Relaxed structures from a DFT study of these cases:
- the reaction Hf(NMe2)4 → Hf(NMe2)3* + NMe2* (Hf(NMe2)4 = tetrakis(dimethylamido)hafnium) on amorphous MoO3 with 4.1 OH per nm² (a model of molybdenum's native oxide)
- the reaction O-H* + Hf(NMe2)4 → O-Hf(NMe2)3* + HNMe2 (Hf(NMe2)4 = tetrakis(dimethylamido)hafnium) on amorphous MoO3 with 4.1 OH per nm² (a model of molybdenum's native oxide)
- tetrakis(dimethylamido)hafnium adsorbed on amorphous MoO3 with 4.1 OH per nm² (a model of molybdenum's native oxide)

They can include metastable forms and reference structures, such as a clean host or a free molecule. Learned potentials proposed many of the starting structures, and made any amorphous part.

A slab (C8H30HfMo24N4O75), relaxed in r2SCAN+rVV10 with the first 43 atoms held:
142
Lattice="13 0 0 -6.5 11.2583 0 0 0 35" pbc="T T F"
O -2.15 4.494 6
O -0.95 9.185 7.228
O 8.567 1.091 7.396
Mo -2.117 4.834 7.626
O -1.539 6.527 7.747
O 6.435 5.624 7.984
O 9.152 5.327 8.115
O -0.499 4.086 8.322
O 10.257 3.019 8.43
O 5.812 8.746 8.506
O 2.169 2.164 8.592
O 3.189 4.625 8.637
Mo -1.074 8.255 8.609
O 0.763 7.199 8.722
Mo 8.962 1.84 8.828
O 2.924 8.847 8.979
O 7.749 3.328 9.081
Mo 7.602 5.463 9.164
O -2.623 8.65 9.317
O 4.824 2.537 9.488
Mo 2.947 3.269 9.6
O 0.022 9.267 9.84
O 9.829 0.616 9.915
O -0.38 1.605 9.936
O 7.693 7.056 9.885
Mo 1.635 8.255 9.87
Mo -0.29 3.282 9.985
O -5.095 9.765 10.029
O 7.378 1.193 10.089
Mo 6.277 8.704 10.109
O -2.503 11.09 10.23
Mo 6.331 2.698 10.397
O 1.331 3.843 10.587
O 6.424 4.612 10.554
O -1.199 6.78 10.633
O 5.244 7.024 10.683
O 5.21 9.742 10.908
Mo -3.538 9.984 10.949
O 9.081 5.018 10.977
O -1.529 3.874 11.064
O 2.178 7.141 11.236
O 3.85 4.557 11.278
O 2.118 9.838 11.312
O 3.051 2.05 11.444
Mo 9.03 0.251 11.625
O 9.084 2.45 11.697
Mo 4.901 5.766 11.895
O -2.704 8.596 11.998
O 5.968 2.424 12.051
Mo 9.668 4.039 12.277
Mo -1.505 7.234 12.251
O -4.088 10.893 12.35
O 7.179 8.286 12.408
O 10.332 0.198 12.668
O 7.561 0.517 12.85
O 0.148 7.751 12.774
O -2.14 5.757 12.948
O 0.852 2.01 13.003
Mo 2.781 1.709 13.127
O 6.098 5.154 13.087
O 3.898 6.695 13.091
Mo 1.973 7.113 13.212
O 11.097 3.089 13.501
O 4.528 0.76 13.638
O 8.591 4.393 13.599
O 3.281 3.133 13.862
O 1.479 5.663 13.911
Mo 6.295 1.15 13.997
Mo 7.123 8.387 14.138
Mo -0.505 2.28 14.229
O 2.198 8.3 14.436
O -1.884 8.031 14.511
O 6.604 2.771 14.648
O 5.742 9.33 14.679
O -4.414 9.09 14.848
O 2.143 0.786 14.916
Mo 6.743 4.754 14.915
O 7.142 6.746 14.908
O 11.998 0.766 14.966
H 2.884 9.551 14.983
H -2.232 10.776 14.974
O 6.551 0.139 15.326
O 0.096 3.304 15.45
O 3.357 10.348 15.383
H -0.904 4.731 15.781
O 5.35 4.852 15.813
O -2.469 10.414 15.857
O -1.646 5.322 16.035
H 8.45 6.852 15.984
Mo -2.567 8.402 16.03
O 8.131 4.561 16.246
H 2.46 6.188 16.305
Mo 4.917 10.467 16.303
O -3.683 6.923 16.451
Mo -4.362 11.152 16.457
O 10.321 2.845 16.732
O -6.078 10.741 16.703
Mo 9.88 4.51 16.862
H 2.594 7.766 17.085
H 10.73 1.459 17.208
O -1.314 8.126 17.189
H 1.566 11.213 17.246
H 1.131 4.449 17.295
C 2.487 6.694 17.278
O 4.91 9.093 17.276
O 10.947 0.505 17.492
O -3.846 9.416 17.459
O 2.522 1.031 17.628
H 5.691 0.283 17.847
H 3.392 6.353 17.8
H -4.594 8.91 17.794
N 1.284 6.414 18.04
H 2.441 9.857 17.979
C 1.655 10.592 18.145
C 1.1 4.987 18.248
N 0.408 9.946 18.444
O 9.876 4.868 18.515
H 0.133 4.782 18.713
C -0.657 10.88 18.71
Hf 0.132 7.871 18.808
H 1.89 4.568 18.888
H -1.6 10.365 18.91
H 1.974 11.247 18.971
H -2.905 8.569 19.505
H 6.082 0.259 19.575
H 3.212 7.944 19.559
H -3.446 6.932 19.918
N -1.365 7.24 20.004
C -2.719 7.717 20.161
C 2.826 8.501 20.412
H 3.203 9.533 20.355
N 1.386 8.462 20.455
H -1.703 5.274 20.703
H -0.02 5.827 20.801
C -1.064 6.143 20.904
H -2.908 8.041 21.196
H 3.245 8.062 21.329
H 1.151 10.271 21.51
H -0.227 9.145 21.596
C 0.861 9.21 21.569
H -1.208 6.442 21.953
H 1.262 8.825 22.517

A slab (C8H30HfMo24N4O75, net moment 2 μB), relaxed in r2SCAN+rVV10 with the first 43 atoms held:
142
Lattice="13 0 0 -6.5 11.2583 0 0 0 35" pbc="T T F"
O -2.15 4.494 6
O -0.95 9.185 7.228
O 8.567 1.091 7.396
Mo -2.117 4.834 7.626
O -1.539 6.527 7.747
O 6.435 5.624 7.984
O 9.152 5.327 8.115
O -0.499 4.086 8.322
O 10.257 3.019 8.43
O 5.812 8.746 8.506
O 2.169 2.164 8.592
O 3.189 4.625 8.637
Mo -1.074 8.255 8.609
O 0.763 7.199 8.722
Mo 8.962 1.84 8.828
O 2.924 8.847 8.979
O 7.749 3.328 9.081
Mo 7.602 5.463 9.164
O -2.623 8.65 9.317
O 4.824 2.537 9.488
Mo 2.947 3.269 9.6
O 0.022 9.267 9.84
O 9.829 0.616 9.915
O -0.38 1.605 9.936
O 7.693 7.056 9.885
Mo 1.635 8.255 9.87
Mo -0.29 3.282 9.985
O -5.095 9.765 10.029
O 7.378 1.193 10.089
Mo 6.277 8.704 10.109
O -2.503 11.09 10.23
Mo 6.331 2.698 10.397
O 1.331 3.843 10.587
O 6.424 4.612 10.554
O -1.199 6.78 10.633
O 5.244 7.024 10.683
O 5.21 9.742 10.908
Mo -3.538 9.984 10.949
O 9.081 5.018 10.977
O -1.529 3.874 11.064
O 2.178 7.141 11.236
O 3.85 4.557 11.278
O 2.118 9.838 11.312
O 3.018 2.051 11.447
Mo 9.039 0.248 11.627
O 9.089 2.45 11.708
Mo 4.9 5.766 11.894
O -2.71 8.59 11.99
O 5.979 2.433 12.054
Mo 9.666 4.045 12.283
Mo -1.5 7.233 12.252
O 7.135 8.281 12.441
O -4.094 10.887 12.352
O 10.337 0.188 12.677
O 7.565 0.512 12.844
O 0.156 7.756 12.764
O -2.131 5.75 12.944
O 0.817 2.026 13.019
Mo 2.741 1.706 13.131
O 6.087 5.136 13.092
O 3.906 6.7 13.089
Mo 1.977 7.12 13.221
O 11.077 3.093 13.533
O 4.539 0.775 13.571
O 8.583 4.409 13.598
O 3.269 3.114 13.877
O 1.481 5.668 13.909
Mo 6.292 1.153 13.973
Mo 7.051 8.388 14.167
Mo -0.526 2.287 14.265
O 2.208 8.301 14.447
O -1.869 8.013 14.457
O 6.612 2.764 14.643
O 5.684 9.348 14.693
H -2.307 10.765 14.702
O 2.119 0.743 14.874
Mo 6.722 4.743 14.915
O 7.051 6.746 14.93
O -4.475 9.07 14.905
O 11.96 0.787 15.024
H 2.882 9.556 15.08
O 6.528 0.142 15.313
O 0.065 3.319 15.484
O 3.337 10.35 15.498
O -2.471 10.416 15.609
H -0.925 4.713 15.849
O 5.343 4.798 15.837
Mo -2.627 8.425 15.933
H 8.392 6.859 15.971
O -1.661 5.32 16.093
O 8.119 4.561 16.251
O -3.71 6.929 16.37
Mo 4.922 10.478 16.379
Mo -4.331 11.105 16.432
O -6.061 10.723 16.7
O 10.289 2.892 16.923
Mo 9.845 4.556 16.92
H -0.922 10.729 17.122
O -1.437 8.258 17.185
H 10.742 1.449 17.335
O 4.953 9.093 17.328
O -3.636 9.546 17.45
O 10.973 0.502 17.598
O 2.561 1.04 17.554
H 1.359 10.908 17.648
H 6.385 1.525 17.764
H 0.741 9.259 17.895
N -0.711 10.779 18.122
H 7.64 8.262 18.186
C 0.684 10.288 18.244
C 5.742 0.964 18.448
H 4.72 1.33 18.369
O 9.779 5.04 18.549
H -0.802 6.556 18.518
H 7.718 6.581 18.781
C 7.765 7.641 19.067
Hf -2.312 9.293 19.06
H 0.987 10.329 19.291
H 6.103 1.115 19.464
C -0.436 6.795 19.514
H 0.662 6.826 19.479
N -3.977 7.902 19.715
H -4.868 10.487 19.677
H 6.937 7.82 19.765
N -0.974 8.056 19.993
H 2.067 0.848 20.225
H -0.72 5.973 20.186
C -4.314 11.038 20.44
N -2.906 10.657 20.454
H -3.516 6.128 20.66
C -3.824 7.148 20.932
H 4.181 1.271 21.217
C -0.455 8.33 21.32
H 0.638 8.449 21.303
C 4.322 0.199 21.412
H -4.783 10.825 21.41
H -1.107 11.252 21.373
H 8.23 7.078 21.479
H -3.05 7.582 21.56
H -0.891 9.233 21.748
H -0.673 7.5 22.01
H 3.977 0.007 22.438

A slab (H6Mo24O75), relaxed in r2SCAN+rVV10 with the first 43 atoms held:
105
Lattice="13 0 0 -6.5 11.2583 0 0 0 35" pbc="T T F"
O -2.15 4.494 6
O -0.95 9.185 7.228
O 8.567 1.091 7.396
Mo -2.117 4.834 7.626
O -1.539 6.527 7.747
O 6.435 5.624 7.984
O 9.152 5.327 8.115
O -0.499 4.086 8.322
O 10.257 3.019 8.43
O 5.812 8.746 8.506
O 2.169 2.164 8.592
O 3.189 4.625 8.637
Mo -1.074 8.255 8.609
O 0.763 7.199 8.722
Mo 8.962 1.84 8.828
O 2.924 8.847 8.979
O 7.749 3.328 9.081
Mo 7.602 5.463 9.164
O -2.623 8.65 9.317
O 4.824 2.537 9.488
Mo 2.947 3.269 9.6
O 0.022 9.267 9.84
O 9.829 0.616 9.915
O -0.38 1.605 9.936
O 7.693 7.056 9.885
Mo 1.635 8.255 9.87
Mo -0.29 3.282 9.985
O -5.095 9.765 10.029
O 7.378 1.193 10.089
Mo 6.277 8.704 10.109
O -2.503 11.09 10.23
Mo 6.331 2.698 10.397
O 1.331 3.843 10.587
O 6.424 4.612 10.554
O -1.199 6.78 10.633
O 5.244 7.024 10.683
O 5.21 9.742 10.908
Mo -3.538 9.984 10.949
O 9.081 5.018 10.977
O -1.529 3.874 11.064
O 2.178 7.141 11.236
O 3.85 4.557 11.278
O 2.118 9.838 11.312
O 3.04 2.05 11.443
Mo 9.023 0.251 11.62
O 9.072 2.451 11.705
Mo 4.909 5.761 11.885
O -2.712 8.59 11.975
O 5.97 2.444 12.055
Mo 9.672 4.039 12.279
Mo -1.508 7.234 12.258
O -4.088 10.902 12.346
O 7.113 8.265 12.359
O 10.322 0.2 12.664
O 7.533 0.507 12.842
O 0.16 7.738 12.772
O -2.139 5.75 12.935
O 0.855 2.055 13.009
Mo 2.751 1.696 13.126
O 6.124 5.124 13.098
O 3.916 6.668 13.073
Mo 1.947 7.057 13.214
O 11.1 3.104 13.498
O 4.566 0.717 13.595
O 8.612 4.398 13.618
O 1.478 5.565 13.83
O 3.346 3.08 13.87
Mo 6.281 1.162 13.98
Mo 7.061 8.376 14.095
Mo -0.518 2.275 14.241
O -1.89 8.008 14.44
O 2.199 8.165 14.495
O 6.566 2.85 14.621
O 5.657 9.275 14.648
O -4.51 9.136 14.745
O 11.969 0.742 14.906
O 2.154 0.758 14.881
Mo 6.733 4.738 14.904
O 7.147 6.715 14.854
H -2.252 10.712 14.912
H 2.844 9.496 15.056
O 6.576 0.23 15.34
O 3.307 10.33 15.358
O 0.061 3.245 15.512
O 5.314 4.925 15.748
O -2.471 10.368 15.802
H -0.826 4.685 15.87
H 8.498 6.858 15.926
O -1.571 5.307 16.037
Mo -2.47 8.359 16.025
O 7.998 4.628 16.219
Mo 4.867 10.44 16.287
O -3.626 6.828 16.373
Mo -4.383 11.065 16.404
O 10.182 2.919 16.573
O -6.111 10.68 16.62
Mo 9.882 4.596 16.79
O -1.188 8.09 17.049
H 10.67 1.435 17.148
O 4.859 9.085 17.263
O 10.923 0.518 17.446
O -3.83 9.318 17.364
O 2.469 0.918 17.598
H -4.503 8.815 17.835
O 9.911 4.852 18.446

A slab (C6H23HfMo24N3O75), relaxed in r2SCAN+rVV10 with the first 43 atoms held:
132
Lattice="13 0 0 -6.5 11.2583 0 0 0 35" pbc="T T F"
O -2.15 4.494 6
O -0.95 9.185 7.228
O 8.567 1.091 7.396
Mo -2.117 4.834 7.626
O -1.539 6.527 7.747
O 6.435 5.624 7.984
O 9.152 5.327 8.115
O -0.499 4.086 8.322
O 10.257 3.019 8.43
O 5.812 8.746 8.506
O 2.169 2.164 8.592
O 3.189 4.625 8.637
Mo -1.074 8.255 8.609
O 0.763 7.199 8.722
Mo 8.962 1.84 8.828
O 2.924 8.847 8.979
O 7.749 3.328 9.081
Mo 7.602 5.463 9.164
O -2.623 8.65 9.317
O 4.824 2.537 9.488
Mo 2.947 3.269 9.6
O 0.022 9.267 9.84
O 9.829 0.616 9.915
O -0.38 1.605 9.936
O 7.693 7.056 9.885
Mo 1.635 8.255 9.87
Mo -0.29 3.282 9.985
O -5.095 9.765 10.029
O 7.378 1.193 10.089
Mo 6.277 8.704 10.109
O -2.503 11.09 10.23
Mo 6.331 2.698 10.397
O 1.331 3.843 10.587
O 6.424 4.612 10.554
O -1.199 6.78 10.633
O 5.244 7.024 10.683
O 5.21 9.742 10.908
Mo -3.538 9.984 10.949
O 9.081 5.018 10.977
O -1.529 3.874 11.064
O 2.178 7.141 11.236
O 3.85 4.557 11.278
O 2.118 9.838 11.312
O 3.024 2.051 11.46
Mo 9.033 0.249 11.627
O 9.087 2.454 11.713
Mo 4.904 5.762 11.892
O -2.707 8.594 11.996
O 5.974 2.429 12.052
Mo -1.494 7.24 12.249
Mo 9.667 4.047 12.283
O 7.133 8.277 12.418
O -4.092 10.886 12.353
O 10.337 0.193 12.669
O 7.561 0.51 12.848
O 0.164 7.755 12.761
O 0.824 2.028 13.023
O -2.135 5.769 12.953
Mo 2.75 1.709 13.145
O 6.087 5.133 13.093
O 3.908 6.695 13.089
Mo 1.981 7.106 13.22
O 11.085 3.114 13.53
O 4.532 0.772 13.61
O 8.586 4.419 13.598
O 3.272 3.124 13.881
O 1.475 5.649 13.892
Mo 6.298 1.152 13.992
Mo 7.055 8.399 14.142
Mo -0.522 2.299 14.261
O -1.822 8.073 14.462
O 2.201 8.276 14.459
O 6.627 2.77 14.646
O 5.691 9.361 14.662
H -2.308 10.842 14.768
O 2.108 0.773 14.912
Mo 6.736 4.747 14.915
O 7.052 6.761 14.912
O -4.452 9.078 14.859
O 11.937 0.805 15.005
H 2.859 9.56 15.045
O 6.538 0.145 15.324
O 3.323 10.371 15.42
O 0.059 3.322 15.493
O -2.499 10.447 15.657
H -0.929 4.711 15.82
O 5.362 4.805 15.843
H 8.382 6.884 15.91
Mo -2.644 8.478 15.898
O -1.65 5.339 16.061
O 8.141 4.586 16.248
O -3.707 6.961 16.284
Mo 4.88 10.49 16.346
Mo -4.38 11.119 16.466
O -6.113 10.742 16.682
Mo 9.858 4.624 16.936
O 10.305 2.967 17.057
O -1.512 8.265 17.243
O 4.889 9.091 17.27
H 10.712 1.457 17.357
O -3.741 9.503 17.436
O 10.922 0.499 17.577
O 2.495 1.023 17.62
H -0.892 10.834 17.687
H 5.067 1.135 18.307
H -0.65 6.411 18.32
O 9.812 5.236 18.525
H 8.072 7.465 18.547
C 5.536 0.188 18.594
H 6.562 0.384 18.927
Hf -2.474 9.031 19.003
C -0.444 6.488 19.384
H 0.641 6.517 19.545
C 7.939 7.572 19.624
N -1.737 10.775 19.636
H 6.978 8.073 19.798
H -0.828 5.59 19.884
N -1.054 7.664 19.947
H 7.898 6.567 20.057
N -3.978 8.347 20.207
H 4.114 1.273 20.581
C 4.611 0.325 20.821
H 5.586 0.563 21.267
C -0.719 7.851 21.336
H 0.37 7.864 21.463
C -4.112 8.466 21.638
H -2.495 11.071 21.571
H -1.118 8.791 21.717
H -1.109 7.023 21.943
H -5.076 8.922 21.901
H -4.072 7.481 22.125
H -3.323 9.086 22.066

A slab (H6Mo24O75), relaxed in r2SCAN+rVV10 with the first 43 atoms held:
105
Lattice="13 0 0 -6.5 11.2583 0 0 0 35" pbc="T T F"
O -2.15 4.494 6
O -0.95 9.185 7.228
O 8.567 1.091 7.396
Mo -2.117 4.834 7.626
O -1.539 6.527 7.747
O 6.435 5.624 7.984
O 9.152 5.327 8.115
O -0.499 4.086 8.322
O 10.257 3.019 8.43
O 5.812 8.746 8.506
O 2.169 2.164 8.592
O 3.189 4.625 8.637
Mo -1.074 8.255 8.609
O 0.763 7.199 8.722
Mo 8.962 1.84 8.828
O 2.924 8.847 8.979
O 7.749 3.328 9.081
Mo 7.602 5.463 9.164
O -2.623 8.65 9.317
O 4.824 2.537 9.488
Mo 2.947 3.269 9.6
O 0.022 9.267 9.84
O 9.829 0.616 9.915
O -0.38 1.605 9.936
O 7.693 7.056 9.885
Mo 1.635 8.255 9.87
Mo -0.29 3.282 9.985
O -5.095 9.765 10.029
O 7.378 1.193 10.089
Mo 6.277 8.704 10.109
O -2.503 11.09 10.23
Mo 6.331 2.698 10.397
O 1.331 3.843 10.587
O 6.424 4.612 10.554
O -1.199 6.78 10.633
O 5.244 7.024 10.683
O 5.21 9.742 10.908
Mo -3.538 9.984 10.949
O 9.081 5.018 10.977
O -1.529 3.874 11.064
O 2.178 7.141 11.236
O 3.85 4.557 11.278
O 2.118 9.838 11.312
O 3.019 2.054 11.428
Mo 9.026 0.252 11.623
O 9.08 2.443 11.696
Mo 4.906 5.762 11.887
O -2.707 8.588 11.989
O 5.999 2.463 12.061
Mo 9.673 4.035 12.275
Mo -1.513 7.225 12.261
O -4.107 10.902 12.332
O 7.141 8.261 12.356
O 10.323 0.19 12.667
O 0.156 7.74 12.769
O 7.544 0.505 12.88
O -2.142 5.73 12.924
O 0.832 2.015 13.019
Mo 2.735 1.702 13.114
O 6.123 5.126 13.099
O 3.909 6.664 13.072
Mo 1.938 7.055 13.213
O 4.577 0.787 13.454
O 11.088 3.088 13.506
O 8.604 4.377 13.611
O 1.468 5.561 13.824
Mo 6.24 1.165 13.947
O 3.297 3.101 13.857
Mo 7.132 8.366 14.092
Mo -0.536 2.249 14.249
O -1.863 7.908 14.476
O 2.201 8.156 14.499
O 6.533 2.836 14.621
O -4.432 9.131 14.721
O 5.734 9.259 14.67
O 7.209 6.697 14.846
O 2.266 0.725 14.871
O 11.967 0.71 14.912
Mo 6.741 4.731 14.9
H 2.907 9.425 15.107
O 6.389 0.201 15.345
O 3.377 10.245 15.44
O 0.068 3.206 15.519
O 5.327 4.95 15.747
H -1.505 10.73 15.788
H -0.808 4.614 15.916
H 8.529 6.788 15.926
O -2.359 10.254 15.947
O -1.554 5.236 16.085
Mo -2.422 8.267 16.069
O 7.998 4.576 16.213
Mo 4.958 10.408 16.321
O -3.606 6.743 16.394
Mo -4.276 11.016 16.381
O 10.176 2.85 16.555
O -6.02 10.71 16.599
Mo 9.882 4.526 16.802
O -1.135 7.964 17.079
H 10.714 1.387 17.165
O 5.023 9.062 17.311
O -3.885 9.197 17.33
O 11.003 0.486 17.478
O 2.623 0.851 17.578
H -4.64 8.687 17.643
O 9.896 4.747 18.462

A slab (C8H30HfMo24N4O75), relaxed in r2SCAN+rVV10 with the first 43 atoms held:
142
Lattice="13 0 0 -6.5 11.2583 0 0 0 35" pbc="T T F"
O -2.151 4.494 6
O -0.95 9.185 7.228
O 8.567 1.091 7.396
Mo -2.117 4.834 7.626
O -1.539 6.527 7.747
O 6.435 5.624 7.984
O 9.152 5.327 8.115
O -0.499 4.087 8.322
O 10.257 3.019 8.429
O 5.813 8.746 8.506
O 2.169 2.164 8.592
O 3.189 4.625 8.637
Mo -1.074 8.255 8.609
O 0.763 7.199 8.722
Mo 8.963 1.84 8.828
O 2.924 8.847 8.979
O 7.749 3.328 9.081
Mo 7.602 5.463 9.164
O -2.623 8.65 9.317
O 4.824 2.537 9.488
Mo 2.947 3.269 9.6
O 0.022 9.267 9.84
O 9.829 0.616 9.915
O -0.38 1.605 9.936
O 7.693 7.056 9.885
Mo 1.635 8.255 9.87
Mo -0.291 3.282 9.985
O -5.095 9.765 10.029
O 7.378 1.193 10.089
Mo 6.277 8.704 10.109
O -2.503 11.09 10.23
Mo 6.331 2.698 10.397
O 1.331 3.843 10.587
O 6.424 4.612 10.554
O -1.199 6.78 10.633
O 5.244 7.024 10.683
O 5.21 9.742 10.908
Mo -3.538 9.984 10.949
O 9.081 5.018 10.977
O -1.529 3.874 11.064
O 2.178 7.141 11.236
O 3.85 4.557 11.278
O 2.118 9.838 11.312
O 3.015 2.058 11.466
Mo 9.03 0.248 11.624
O 9.119 2.446 11.669
Mo 4.925 5.754 11.896
O -2.687 8.605 12.001
O 5.969 2.431 12.053
Mo 9.692 4.035 12.249
Mo -1.502 7.227 12.257
O -4.099 10.901 12.341
O 7.224 8.287 12.396
O 10.332 0.19 12.665
O 7.569 0.537 12.843
O 0.145 7.727 12.783
O -2.129 5.736 12.959
Mo 2.766 1.705 13.149
O 0.809 2.057 13.082
O 6.156 5.215 13.068
O 3.888 6.664 13.105
Mo 1.976 7.007 13.198
O 11.169 3.031 13.455
O 4.506 0.775 13.646
O 8.622 4.329 13.592
O 1.428 5.507 13.737
O 3.257 3.128 13.893
Mo 6.291 1.145 13.998
Mo 7.184 8.34 14.13
Mo -0.533 2.23 14.313
O -1.91 8.021 14.538
O 2.115 8.079 14.542
O 6.619 2.75 14.667
O 5.711 9.141 14.706
O 12.07 0.609 14.77
O -4.44 9.176 14.826
O 2.091 0.763 14.902
Mo 6.872 4.731 14.93
O 7.364 6.709 14.896
H 2.81 9.37 14.962
H -2.255 10.858 14.987
O 6.554 0.106 15.301
O 3.323 10.189 15.264
O 0.414 3.214 15.553
O 5.404 4.907 15.717
H 10.255 3.105 15.867
O -2.485 10.493 15.872
H 8.645 6.854 15.96
O 11.099 2.687 16.09
Mo -2.466 8.489 16.095
O 8.176 4.528 16.245
H 2.195 5.98 16.208
Mo 4.862 10.28 16.217
H 0.468 6.393 16.276
Mo -4.43 11.124 16.439
O -3.595 6.982 16.587
O 6.869 10.61 16.655
H 10.921 1.399 16.816
C 1.337 6.116 16.873
O -1.172 8.239 17.132
O 10.925 0.46 17.245
Mo -0.44 3.84 17.211
H 7.366 2.573 17.348
O 4.744 9 17.296
O -1.788 5.019 17.381
O -3.812 9.455 17.478
O 2.343 1.045 17.605
H 3.055 4.148 17.604
N 1.099 4.893 17.622
H 1.55 6.936 17.566
H -4.549 8.913 17.782
H 8.47 1.285 17.857
Hf 9.177 5.095 17.941
C 7.949 2.195 18.186
H 6.149 4.411 18.204
H 5.313 5.976 18.201
C 2.277 4.418 18.327
O -0.338 2.707 18.437
N 7.366 6.065 18.626
H 6.597 8.02 18.615
N 8.896 3.19 18.661
C 6.098 5.382 18.691
H 2.035 3.545 18.928
H 7.261 1.895 18.989
H 2.665 5.223 18.961
H -1.486 6.893 19.07
C 7.279 7.38 19.197
H 8.269 7.832 19.282
H 10.19 1.693 19.392
C 9.716 2.626 19.721
H 5.791 5.236 19.738
N -3.129 5.834 19.841
H 10.496 3.323 20.026
C -2.026 6.751 20.005
H 6.862 7.348 20.216
H -2.366 7.739 20.358
H 9.104 2.393 20.605
H -1.319 6.378 20.762
H 8.372 4.9 20.963
C 9.196 5.603 21.091
H 8.791 6.538 21.514
H 9.89 5.198 21.842

A slab (C8H30HfMo24N4O75), relaxed in r2SCAN+rVV10 with the first 43 atoms held:
142
Lattice="13 0 0 -6.5 11.2583 0 0 0 35" pbc="T T F"
O -2.15 4.494 6
O -0.95 9.185 7.229
O 8.567 1.091 7.396
Mo -2.117 4.834 7.626
O -1.539 6.527 7.747
O 6.435 5.624 7.984
O 9.152 5.327 8.115
O -0.499 4.086 8.322
O 10.257 3.019 8.43
O 5.812 8.746 8.506
O 2.169 2.164 8.592
O 3.189 4.625 8.637
Mo -1.074 8.255 8.609
O 0.763 7.199 8.722
Mo 8.962 1.84 8.828
O 2.924 8.847 8.979
O 7.749 3.328 9.081
Mo 7.602 5.463 9.164
O -2.623 8.65 9.317
O 4.824 2.537 9.488
Mo 2.947 3.269 9.6
O 0.022 9.267 9.84
O 9.829 0.616 9.915
O -0.38 1.605 9.937
O 7.693 7.056 9.885
Mo 1.635 8.255 9.87
Mo -0.29 3.282 9.985
O -5.095 9.765 10.029
O 7.378 1.193 10.089
Mo 6.277 8.704 10.109
O -2.503 11.09 10.23
Mo 6.331 2.698 10.397
O 1.331 3.843 10.587
O 6.424 4.612 10.554
O -1.199 6.78 10.633
O 5.244 7.024 10.683
O 5.21 9.742 10.908
Mo -3.538 9.984 10.949
O 9.081 5.018 10.977
O -1.529 3.874 11.064
O 2.178 7.141 11.236
O 3.85 4.557 11.278
O 2.118 9.838 11.312
O 3.027 2.052 11.457
Mo 9.039 0.245 11.624
O 9.118 2.447 11.674
Mo 4.925 5.755 11.897
O -2.689 8.601 11.993
O 5.971 2.428 12.054
Mo 9.691 4.038 12.25
Mo -1.506 7.223 12.257
O -4.092 10.901 12.345
O 7.202 8.303 12.4
O 10.349 0.187 12.655
O 0.135 7.719 12.791
O 7.582 0.533 12.852
O 0.789 2.045 12.972
O -2.123 5.726 12.959
Mo 2.796 1.698 13.141
O 6.154 5.213 13.073
O 3.886 6.652 13.108
Mo 1.975 6.999 13.204
O 11.143 3.013 13.465
O 8.624 4.341 13.594
O 4.506 0.801 13.65
O 1.421 5.507 13.768
O 3.218 3.148 13.874
Mo 6.313 1.157 14
Mo 7.139 8.368 14.137
Mo -0.502 2.212 14.215
O -1.959 8.048 14.524
O 2.118 8.081 14.529
O 6.673 2.752 14.662
O 5.674 9.151 14.681
O 12.042 0.658 14.791
O 2.026 0.819 14.868
Mo 6.89 4.753 14.934
O 7.332 6.725 14.911
O -4.491 9.217 14.86
H 2.843 9.461 14.967
H -2.29 10.915 14.961
O 6.54 0.118 15.307
O 3.259 10.296 15.307
O 0.218 3.257 15.536
O 5.419 4.852 15.726
O -2.525 10.551 15.845
H 8.591 6.915 15.958
H 9.93 3.11 16.092
Mo -2.517 8.551 16.07
O 10.801 2.704 16.245
O 8.197 4.559 16.265
H 2.164 6.078 16.276
H 0.429 6.456 16.315
Mo 4.795 10.345 16.315
Mo -4.476 11.174 16.419
O -3.651 7.054 16.591
H 10.687 1.812 16.713
O 6.837 10.671 16.658
C 1.29 6.178 16.924
O -1.223 8.307 17.11
Mo -0.495 3.921 17.221
O 10.883 0.421 17.336
O -1.819 5.112 17.348
O 4.72 8.976 17.302
H 7.314 2.685 17.456
O -3.838 9.533 17.482
O 2.303 1.115 17.566
N 1.062 4.923 17.628
H 1.471 6.978 17.648
H 3.023 4.204 17.659
H -4.575 8.993 17.788
H 8.423 1.406 17.984
Hf 9.135 5.225 17.974
H 5.277 6.094 18.125
H 6.088 4.515 18.176
C 7.903 2.323 18.296
O -0.435 2.778 18.442
C 2.22 4.447 18.364
N 7.31 6.157 18.637
H 6.544 8.112 18.61
N 8.853 3.326 18.747
C 6.03 5.492 18.651
H 1.969 3.554 18.931
H 2.575 5.24 19.03
H -1.407 6.95 19.019
H 7.222 2.038 19.11
C 7.217 7.475 19.205
H 8.208 7.922 19.305
H 10.156 1.841 19.48
H 5.679 5.361 19.687
C 9.684 2.776 19.805
N -3.1 5.992 19.815
C -1.936 6.836 19.963
H 10.464 3.48 20.094
H 6.783 7.442 20.216
H -2.207 7.841 20.323
H 9.079 2.551 20.696
H -1.241 6.415 20.706
H 8.377 5.148 20.981
C 9.238 5.809 21.083
H 8.889 6.767 21.501
H -3.076 5.377 21.827
